Relaxed surfaces of US2O9 (P-1)

Miller indices refer to the conventional cell with roughly a = 6.5 Å, b = 6.8 Å, c = 8.0 Å, alpha = 87.5°, beta = 78.7°, gamma = 75.2°. A slab's termination, or an adsorbate's site, needn't be the most stable one. Unless it was free, the lattice is the bulk crystal's, which may come from another functional.

A (110) slab with H added as an adsorbate (1 H, 36 O, 8 S and 4 U atoms, net moment 1 μB), relaxed in r2SCAN+rVV10 with the first 35 atoms held:
49
Lattice="7.945 0 0 1.0773 8.0652 0 0 0 26.1998" pbc="T T F"
O 7.913 2.734 6.407
O 4.439 2.664 7.705
O 3.917 7.856 7.71
S 8.112 2.55 7.791
O 4.574 5.548 8.207
O 1.554 2.714 8.258
O 7.492 1.367 8.39
S 4.79 6.983 8.404
O 6.207 7.323 8.351
O 7.331 3.829 8.46
O 1.235 6.434 8.553
U 3.634 3.491 9.017
U 8.253 7.427 9.669
O 4.425 7.082 10.04
S 7.037 3.974 10.062
O 3.51 1.453 10.249
O 5.657 3.488 10.204
O 7.052 5.427 10.209
O 1.335 0.427 10.254
O 2.855 4.379 10.304
S 2.707 0.327 10.695
O 6.254 0.3 10.825
O 8.004 3.238 10.793
O 1.309 6.355 11.597
O 2.837 0.045 12.103
O 4.087 3.162 12.907
O 5.837 6.1 12.875
S 1.439 6.073 13.005
O 1.291 2.021 13.396
O 2.811 5.973 13.446
O 5.039 0.973 13.491
O 6.434 2.912 13.496
O 8.581 4.947 13.451
S 5.054 2.426 13.638
O 8.743 7.383 13.66
U 4.906 7.043 14.019
U 0.527 2.93 14.696
O 4.76 2.57 15.248
O 3.982 8.014 15.158
O 4.627 5.035 15.304
O 6.947 7.147 15.344
S 8.366 7.479 15.288
O 7.534 0.829 15.525
O 2.609 3.712 15.503
S 4.011 3.859 15.922
O 1.255 6.559 15.988
O 7.614 3.957 16.173
H 7.906 4.811 16.534
O 4.247 3.69 17.305

A (110) slab (36 O, 8 S and 4 U atoms), relaxed in r2SCAN+rVV10 with the first 35 atoms held:
48
Lattice="7.945 0 0 1.0773 8.0652 0 0 0 26.1998" pbc="T T F"
O 7.913 2.734 6.407
O 4.439 2.664 7.705
O 3.917 7.856 7.71
S 8.112 2.55 7.791
O 4.574 5.548 8.207
O 1.554 2.714 8.258
O 7.492 1.367 8.39
S 4.79 6.983 8.404
O 6.207 7.323 8.351
O 7.331 3.829 8.46
O 1.235 6.434 8.553
U 3.634 3.491 9.017
U 8.253 7.427 9.669
O 4.425 7.082 10.04
S 7.037 3.974 10.062
O 3.51 1.453 10.249
O 5.657 3.488 10.204
O 7.052 5.427 10.209
O 1.335 0.427 10.254
O 2.855 4.379 10.304
S 2.707 0.327 10.695
O 6.254 0.3 10.825
O 8.004 3.238 10.793
O 1.309 6.355 11.597
O 2.837 0.045 12.103
O 4.087 3.162 12.907
O 5.837 6.1 12.875
S 1.439 6.073 13.005
O 1.291 2.021 13.396
O 2.811 5.973 13.446
O 5.039 0.973 13.491
O 6.434 2.912 13.496
O 8.581 4.947 13.451
S 5.054 2.426 13.638
O 8.743 7.383 13.66
U 4.916 7.038 14.031
U 0.511 2.908 14.683
O 3.989 8.03 15.148
O 4.76 2.572 15.24
O 4.6 5.034 15.309
O 6.962 7.143 15.349
S 8.379 7.482 15.296
O 2.593 3.688 15.435
O 7.518 0.852 15.494
S 3.977 3.851 15.906
O 7.654 3.737 15.994
O 1.308 6.609 15.99
O 4.174 3.668 17.29

A (110) slab (36 O, 8 S and 4 U atoms), relaxed in HSE06+D4 with the first 35 atoms held:
48
Lattice="7.945 0 0 1.0773 8.0652 0 0 0 26.1998" pbc="T T F"
O 7.913 2.734 6.407
O 4.439 2.664 7.705
O 3.917 7.856 7.71
S 8.112 2.55 7.791
O 4.574 5.548 8.207
O 1.554 2.714 8.258
O 7.492 1.367 8.39
S 4.79 6.983 8.404
O 6.207 7.323 8.351
O 7.331 3.829 8.46
O 1.235 6.434 8.553
U 3.634 3.491 9.017
U 8.253 7.427 9.669
O 4.425 7.082 10.04
S 7.037 3.974 10.062
O 3.51 1.453 10.249
O 5.657 3.488 10.204
O 7.052 5.427 10.209
O 1.335 0.427 10.254
O 2.855 4.379 10.304
S 2.707 0.327 10.695
O 6.254 0.3 10.825
O 8.004 3.238 10.793
O 1.309 6.355 11.597
O 2.837 0.045 12.103
O 4.087 3.162 12.907
O 5.837 6.1 12.875
S 1.439 6.073 13.005
O 1.291 2.021 13.396
O 2.811 5.973 13.446
O 5.039 0.973 13.491
O 6.434 2.912 13.496
O 8.581 4.947 13.451
S 5.054 2.426 13.638
O 8.743 7.383 13.66
U 4.931 7.024 14.02
U 0.521 2.901 14.664
O 4.027 7.987 15.14
O 4.758 2.575 15.22
O 4.593 5.016 15.299
O 6.976 7.153 15.333
S 8.385 7.488 15.276
O 2.601 3.666 15.436
O 7.531 0.849 15.475
S 3.98 3.837 15.892
O 7.687 3.72 15.966
O 1.305 6.62 15.971
O 4.186 3.653 17.269

A (110) slab with H added as an adsorbate (1 H, 36 O, 8 S and 4 U atoms, net moment 1 μB), relaxed in HSE06+D4 with the first 35 atoms held:
49
Lattice="7.945 0 0 1.0773 8.0652 0 0 0 26.1998" pbc="T T F"
O 7.913 2.734 6.407
O 4.439 2.664 7.705
O 3.917 7.856 7.71
S 8.112 2.55 7.791
O 4.574 5.548 8.207
O 1.554 2.714 8.258
O 7.492 1.367 8.39
S 4.79 6.983 8.404
O 6.207 7.323 8.351
O 7.331 3.829 8.46
O 1.235 6.434 8.553
U 3.634 3.491 9.017
U 8.253 7.427 9.669
O 4.425 7.082 10.04
S 7.037 3.974 10.062
O 3.51 1.453 10.249
O 5.657 3.488 10.204
O 7.052 5.427 10.209
O 1.335 0.427 10.254
O 2.855 4.379 10.304
S 2.707 0.327 10.695
O 6.254 0.3 10.825
O 8.004 3.238 10.793
O 1.309 6.355 11.597
O 2.837 0.045 12.103
O 4.087 3.162 12.907
O 5.837 6.1 12.875
S 1.439 6.073 13.005
O 1.291 2.021 13.396
O 2.811 5.973 13.446
O 5.039 0.973 13.491
O 6.434 2.912 13.496
O 8.581 4.947 13.451
S 5.054 2.426 13.638
O 8.743 7.383 13.66
U 4.92 7.029 14.006
U 0.537 2.924 14.679
O 4.018 7.974 15.145
O 4.757 2.576 15.226
O 4.62 5.022 15.301
O 6.956 7.159 15.324
S 8.369 7.483 15.268
O 7.548 0.822 15.51
O 2.617 3.694 15.501
S 4.012 3.848 15.909
O 1.245 6.563 15.97
O 7.663 3.946 16.155
H 7.953 4.797 16.519
O 4.254 3.671 17.284
